Relaxed surfaces of SrAu2SiSe4 (C2221)

Miller indices refer to the conventional cell with roughly a = 6.6 Å, b = 11.1 Å, c = 10.9 Å. A slab's termination, or an adsorbate's site, needn't be the most stable one. Unless it was free, the lattice is the bulk crystal's, which may come from another functional.

A (011) slab (12 Au, 24 Se, 6 Si and 6 Sr atoms), relaxed in r2SCAN+rVV10 with the first 16 atoms held:
48
Lattice="6.7507 0 0 0 15.46 0 0 0 26.0177" pbc="T T F"
Au 0.161 11.583 11.564
Se 5.309 2.596 11.669
Se 1.185 5.294 11.687
Se 4.817 10.324 11.67
Se 2.19 12.986 11.651
Au 3.214 2.524 12.93
Sr 0 7.98 12.862
Si 6.594 3.972 13.009
Si 3.532 11.702 13.009
Au 3.214 5.42 13.088
Sr 0 15.424 13.156
Se 1.185 2.65 14.33
Se 5.309 5.348 14.349
Se 4.817 13.08 14.347
Se 2.19 10.418 14.367
Au 0.161 11.821 14.454
Se 4.415 9.171 7.628
Se 5.528 1.391 7.719
Se 2.046 6.166 7.743
Se 1.462 14.1 7.748
Au 3.513 15.448 7.693
Au 6.657 6.297 8.948
Au 6.499 9.203 8.927
Si 0.124 0.044 8.989
Si 3.205 7.731 8.966
Sr 3.469 11.789 9.158
Sr 3.308 3.769 9.538
Se 1.813 9.115 10.243
Se 4.646 6.532 10.349
Se 1.411 1.363 10.436
Se 5.574 14.202 10.421
Au 3.526 0.125 10.574
Au 3.526 7.819 15.444
Se 1.411 6.581 15.581
Se 5.574 9.202 15.597
Se 4.646 1.412 15.669
Se 1.813 14.29 15.775
Sr 3.308 4.175 16.479
Sr 3.469 11.615 16.86
Si 0.124 7.9 17.028
Si 3.205 0.213 17.052
Au 6.657 1.647 17.07
Au 6.499 14.201 17.091
Se 2.046 1.778 18.274
Se 5.528 6.553 18.298
Au 3.513 7.956 18.324
Se 1.462 9.304 18.27
Se 4.415 14.233 18.389

A (010) slab (8 Au, 16 Se, 4 Si and 4 Sr atoms), relaxed in r2SCAN+rVV10:
32
Lattice="6.7507 0 0 0 11.0822 0 0 0 26.5891" pbc="T T F"
Sr 0 8.312 8.345
Se 5.724 0.057 8.586
Se 1.027 5.484 8.586
Au 3.09 6.491 9.487
Au 3.66 10.132 9.487
Si 0.229 0.083 10.541
Se 1.519 1.955 10.544
Se 5.232 3.586 10.544
Si 6.521 5.458 10.541
Se 5.117 7.332 10.62
Se 1.633 9.291 10.62
Au 3.58 1.08 11.535
Au 3.171 4.461 11.535
Se 1.15 5.593 12.379
Se 5.601 11.03 12.379
Sr 0 2.771 13.271
Sr 3.375 8.312 13.318
Se 2.225 0.052 14.21
Se 4.525 5.489 14.21
Au 6.546 6.621 15.054
Au 0.205 10.002 15.054
Se 5.009 1.791 15.969
Se 1.742 3.75 15.969
Si 3.146 5.624 16.048
Se 1.856 7.496 16.046
Se 4.894 9.127 16.046
Si 3.604 10.999 16.048
Au 0.285 0.95 17.103
Au 6.466 4.591 17.103
Se 4.402 5.598 18.003
Se 2.348 11.025 18.003
Sr 3.375 2.771 18.244

A (021) slab (12 Au, 24 Se, 6 Si and 6 Sr atoms), relaxed in r2SCAN+rVV10 with the first 23 atoms held:
48
Lattice="6.7507 0 0 -3.3753 12.3233 0 0 0 30.8784" pbc="T T F"
Se 1.185 5.824 12.547
Se 1.442 1.728 12.632
Sr 0 8.743 12.82
Au 3.537 0.566 13.128
Se 5.309 3.256 13.375
Se 2.19 11.529 13.485
Au 3.214 6.383 13.837
Si -0.157 4.983 14.216
Au 3.214 3.583 14.595
Se -1.185 10.76 14.948
Se -1.442 6.71 15.057
Au 3.537 9.4 15.304
Sr 0 1.223 15.612
Se 1.442 8.238 15.801
Se 1.185 4.142 15.885
Si 0.157 9.966 16.64
Se 4.56 3.467 17.394
Se 1.442 11.694 17.479
Sr 3.375 6.386 17.667
Au 3.537 10.532 17.975
Se 1.933 0.899 18.222
Se -1.185 9.172 18.332
Au -0.161 4.026 18.684
Se 4.372 8.052 7.427
Se 2.051 5.199 8.503
Sr 3.23 10.706 8.463
Au -0.285 8.51 8.655
Si 3.207 7.06 9.173
Au -0.093 5.723 9.594
Se 5.626 0.872 9.981
Se 1.746 8.695 10.035
Au 0.187 11.899 10.352
Se 4.694 6.517 10.842
Se -1.867 10.67 10.943
Sr 3.203 3.826 11.222
Si 0.122 0.043 11.788
Si 3.206 2.633 19.101
Au -0.172 1.241 19.456
Se 2.2 8.481 19.68
Se 1.937 4.369 19.879
Au 0.198 7.093 20.159
Sr 0.287 11.033 20.351
Se 4.536 1.73 20.747
Se 4.797 6.079 20.699
Si 3.585 7.883 21.474
Se -1.91 9.716 22.112
Au 0.209 8.577 22.619
Se 2.229 7.348 23.197
